Relaxed structures from a DFT study of CH2NC(CH3)NC adsorbed on Ir(111)

They can include metastable forms and reference structures, such as a clean host or a free molecule. Learned potentials proposed many of the starting structures, and made any amorphous part.

A slab (C4H5Ir96N2), relaxed in rev-vdW-DF2 with the first 64 atoms held:
107
Lattice="10.9144 0 0 -5.4572 9.4522 0 0 0 30" pbc="T T F"
Ir 1.364 0.788 6
Ir 4.093 0.788 6
Ir 6.822 0.788 6
Ir 9.55 0.788 6
Ir 0 3.151 6
Ir 2.729 3.151 6
Ir 5.457 3.151 6
Ir 8.186 3.151 6
Ir -1.364 5.514 6
Ir 1.364 5.514 6
Ir 4.093 5.514 6
Ir 6.822 5.514 6
Ir -2.729 7.877 6
Ir 0 7.877 6
Ir 2.729 7.877 6
Ir 5.457 7.877 6
Ir 0 0 8.228
Ir 2.729 0 8.228
Ir 5.457 0 8.228
Ir 8.186 0 8.228
Ir -1.364 2.363 8.228
Ir 1.364 2.363 8.228
Ir 4.093 2.363 8.228
Ir 6.822 2.363 8.228
Ir -2.729 4.726 8.228
Ir 0 4.726 8.228
Ir 2.729 4.726 8.228
Ir 5.457 4.726 8.228
Ir -4.093 7.089 8.228
Ir -1.364 7.089 8.228
Ir 1.364 7.089 8.228
Ir 4.093 7.089 8.228
Ir 0 1.575 10.456
Ir 2.729 1.575 10.456
Ir 5.457 1.575 10.456
Ir 8.186 1.575 10.456
Ir -1.364 3.938 10.456
Ir 1.364 3.938 10.456
Ir 4.093 3.938 10.456
Ir 6.822 3.938 10.456
Ir -2.729 6.301 10.456
Ir 0 6.301 10.456
Ir 2.729 6.301 10.456
Ir 5.457 6.301 10.456
Ir -4.093 8.665 10.456
Ir -1.364 8.665 10.456
Ir 1.364 8.665 10.456
Ir 4.093 8.665 10.456
Ir 1.364 0.788 12.684
Ir 4.093 0.788 12.684
Ir 6.822 0.788 12.684
Ir 9.55 0.788 12.684
Ir 0 3.151 12.684
Ir 2.729 3.151 12.684
Ir 5.457 3.151 12.684
Ir 8.186 3.151 12.684
Ir -1.364 5.514 12.684
Ir 1.364 5.514 12.684
Ir 4.093 5.514 12.684
Ir 6.822 5.514 12.684
Ir -2.729 7.877 12.684
Ir 0 7.877 12.684
Ir 2.729 7.877 12.684
Ir 5.457 7.877 12.684
Ir 5.465 0.003 14.892
Ir -1.359 2.356 14.892
Ir 1.369 2.358 14.895
Ir 4.111 2.37 14.902
Ir 6.826 2.369 14.904
Ir 0.001 4.72 14.899
Ir 2.746 4.733 14.898
Ir 5.46 4.739 14.916
Ir 8.177 4.724 14.895
Ir -1.37 7.082 14.892
Ir 1.369 7.089 14.887
Ir 4.096 7.087 14.916
Ir 6.8 7.066 14.932
Ir -2.734 9.446 14.894
Ir 2.738 9.447 14.913
Ir 5.449 9.433 14.911
Ir 5.472 1.521 17.074
Ir 0.02 1.584 17.075
Ir 2.741 1.571 17.076
Ir 8.208 1.571 17.084
Ir -1.35 3.929 17.084
Ir 1.378 3.925 17.082
Ir 4.061 3.896 17.142
Ir -2.671 6.307 17.078
Ir 0.002 6.296 17.078
Ir 2.66 6.301 17.062
Ir -4.044 8.678 17.06
Ir -1.348 8.657 17.076
Ir 1.366 8.651 17.076
Ir 6.898 3.885 17.17
Ir 4.105 8.683 17.19
Ir 5.464 6.346 17.257
C 5.518 4.565 18.434
N 5.018 6.892 19.148
C 4.432 8.207 19.229
N 5.354 4.707 19.739
H 5.133 8.942 19.657
H 3.48 8.205 19.784
C 5.015 5.949 20.101
C 4.603 6.263 21.5
H 3.505 6.342 21.558
H 5.024 7.22 21.837
H 4.927 5.456 22.166

A slab (C4H5Ir96N2), relaxed in rev-vdW-DF2 with the first 64 atoms held:
107
Lattice="10.9144 0 0 -5.4572 9.4522 0 0 0 30" pbc="T T F"
Ir 1.364 0.788 6
Ir 4.093 0.788 6
Ir 6.822 0.788 6
Ir 9.55 0.788 6
Ir 0 3.151 6
Ir 2.729 3.151 6
Ir 5.457 3.151 6
Ir 8.186 3.151 6
Ir -1.364 5.514 6
Ir 1.364 5.514 6
Ir 4.093 5.514 6
Ir 6.822 5.514 6
Ir -2.729 7.877 6
Ir 0 7.877 6
Ir 2.729 7.877 6
Ir 5.457 7.877 6
Ir 0 0 8.228
Ir 2.729 0 8.228
Ir 5.457 0 8.228
Ir 8.186 0 8.228
Ir -1.364 2.363 8.228
Ir 1.364 2.363 8.228
Ir 4.093 2.363 8.228
Ir 6.822 2.363 8.228
Ir -2.729 4.726 8.228
Ir 0 4.726 8.228
Ir 2.729 4.726 8.228
Ir 5.457 4.726 8.228
Ir -4.093 7.089 8.228
Ir -1.364 7.089 8.228
Ir 1.364 7.089 8.228
Ir 4.093 7.089 8.228
Ir 0 1.575 10.456
Ir 2.729 1.575 10.456
Ir 5.457 1.575 10.456
Ir 8.186 1.575 10.456
Ir -1.364 3.938 10.456
Ir 1.364 3.938 10.456
Ir 4.093 3.938 10.456
Ir 6.822 3.938 10.456
Ir -2.729 6.301 10.456
Ir 0 6.301 10.456
Ir 2.729 6.301 10.456
Ir 5.457 6.301 10.456
Ir -4.093 8.665 10.456
Ir -1.364 8.665 10.456
Ir 1.364 8.665 10.456
Ir 4.093 8.665 10.456
Ir 1.364 0.788 12.684
Ir 4.093 0.788 12.684
Ir 6.822 0.788 12.684
Ir 9.55 0.788 12.684
Ir 0 3.151 12.684
Ir 2.729 3.151 12.684
Ir 5.457 3.151 12.684
Ir 8.186 3.151 12.684
Ir -1.364 5.514 12.684
Ir 1.364 5.514 12.684
Ir 4.093 5.514 12.684
Ir 6.822 5.514 12.684
Ir -2.729 7.877 12.684
Ir 0 7.877 12.684
Ir 2.729 7.877 12.684
Ir 5.457 7.877 12.684
Ir 8.183 -0.001 14.883
Ir -1.359 2.354 14.896
Ir 1.373 2.357 14.899
Ir 4.097 2.368 14.912
Ir 6.817 2.359 14.894
Ir 0.007 4.724 14.893
Ir 2.753 4.719 14.91
Ir 5.458 4.718 14.906
Ir 8.18 4.728 14.896
Ir -1.373 7.091 14.894
Ir 1.374 7.085 14.894
Ir 4.119 7.079 14.928
Ir 6.806 7.079 14.941
Ir 5.461 9.439 14.903
Ir -2.73 9.45 14.887
Ir -0.006 9.451 14.897
Ir 0.004 1.615 17.079
Ir 2.727 1.558 17.075
Ir 5.466 1.554 17.075
Ir 8.194 1.56 17.071
Ir -1.351 3.932 17.076
Ir 1.369 3.93 17.079
Ir 6.868 3.907 17.06
Ir -2.676 6.271 17.085
Ir -0.001 6.299 17.075
Ir 2.664 6.299 17.065
Ir -1.37 8.659 17.075
Ir 1.375 8.659 17.074
Ir 4.102 3.923 17.183
Ir -4.053 8.683 17.188
Ir 4.068 8.686 17.168
Ir 5.453 6.259 17.283
C 5.504 8.051 18.498
C 4.452 4.365 19.23
N 5.021 5.69 19.161
H 5.171 3.632 19.631
H 3.513 4.347 19.805
N 5.337 7.867 19.793
C 5.008 6.619 20.133
C 4.606 6.274 21.528
H 3.516 6.117 21.58
H 5.091 5.347 21.866
H 4.871 7.098 22.197

A slab (C4H5Ir96N2), relaxed in rev-vdW-DF2 with the first 64 atoms held:
107
Lattice="10.9144 0 0 -5.4572 9.4522 0 0 0 30" pbc="T T F"
Ir 1.364 0.788 6
Ir 4.093 0.788 6
Ir 6.822 0.788 6
Ir 9.55 0.788 6
Ir 0 3.151 6
Ir 2.729 3.151 6
Ir 5.457 3.151 6
Ir 8.186 3.151 6
Ir -1.364 5.514 6
Ir 1.364 5.514 6
Ir 4.093 5.514 6
Ir 6.822 5.514 6
Ir -2.729 7.877 6
Ir 0 7.877 6
Ir 2.729 7.877 6
Ir 5.457 7.877 6
Ir 0 0 8.228
Ir 2.729 0 8.228
Ir 5.457 0 8.228
Ir 8.186 0 8.228
Ir -1.364 2.363 8.228
Ir 1.364 2.363 8.228
Ir 4.093 2.363 8.228
Ir 6.822 2.363 8.228
Ir -2.729 4.726 8.228
Ir 0 4.726 8.228
Ir 2.729 4.726 8.228
Ir 5.457 4.726 8.228
Ir -4.093 7.089 8.228
Ir -1.364 7.089 8.228
Ir 1.364 7.089 8.228
Ir 4.093 7.089 8.228
Ir 0 1.575 10.456
Ir 2.729 1.575 10.456
Ir 5.457 1.575 10.456
Ir 8.186 1.575 10.456
Ir -1.364 3.938 10.456
Ir 1.364 3.938 10.456
Ir 4.093 3.938 10.456
Ir 6.822 3.938 10.456
Ir -2.729 6.301 10.456
Ir 0 6.301 10.456
Ir 2.729 6.301 10.456
Ir 5.457 6.301 10.456
Ir -4.093 8.665 10.456
Ir -1.364 8.665 10.456
Ir 1.364 8.665 10.456
Ir 4.093 8.665 10.456
Ir 1.364 0.788 12.684
Ir 4.093 0.788 12.684
Ir 6.822 0.788 12.684
Ir 9.55 0.788 12.684
Ir 0 3.151 12.684
Ir 2.729 3.151 12.684
Ir 5.457 3.151 12.684
Ir 8.186 3.151 12.684
Ir -1.364 5.514 12.684
Ir 1.364 5.514 12.684
Ir 4.093 5.514 12.684
Ir 6.822 5.514 12.684
Ir -2.729 7.877 12.684
Ir 0 7.877 12.684
Ir 2.729 7.877 12.684
Ir 5.457 7.877 12.684
Ir 0.004 0.013 14.941
Ir 2.725 -0.001 14.896
Ir -1.338 2.346 14.917
Ir 1.369 2.361 14.912
Ir 4.093 2.368 14.887
Ir 6.834 2.358 14.899
Ir -2.721 4.723 14.893
Ir 0.017 4.71 14.909
Ir 2.725 4.723 14.911
Ir 5.45 4.736 14.895
Ir -1.359 7.082 14.897
Ir 1.376 7.083 14.896
Ir 4.096 7.109 14.922
Ir 6.814 7.096 14.894
Ir 0.01 9.449 14.897
Ir 2.748 9.449 14.908
Ir 2.793 1.549 17.062
Ir 5.465 1.576 17.076
Ir 8.153 1.598 17.075
Ir 4.11 3.932 17.073
Ir 6.824 3.937 17.076
Ir -1.397 3.966 17.061
Ir -2.724 6.297 17.079
Ir 0.008 6.305 17.078
Ir 2.721 6.288 17.079
Ir 5.474 6.276 17.074
Ir -4.03 8.638 17.078
Ir -1.348 8.653 17.078
Ir 1.349 8.653 17.076
Ir 0.025 1.615 17.196
Ir 1.37 3.935 17.195
Ir 4.082 8.623 17.265
C 4.407 9.264 18.942
N 0.328 2.132 19.142
C 1.074 3.388 19.21
H 2.044 3.239 19.709
H 0.49 4.162 19.733
N 10.152 0.305 20.043
C -0.067 1.472 20.207
C 0.212 1.957 21.591
H 1.295 2.075 21.75
H -0.248 2.945 21.753
H -0.188 1.248 22.321
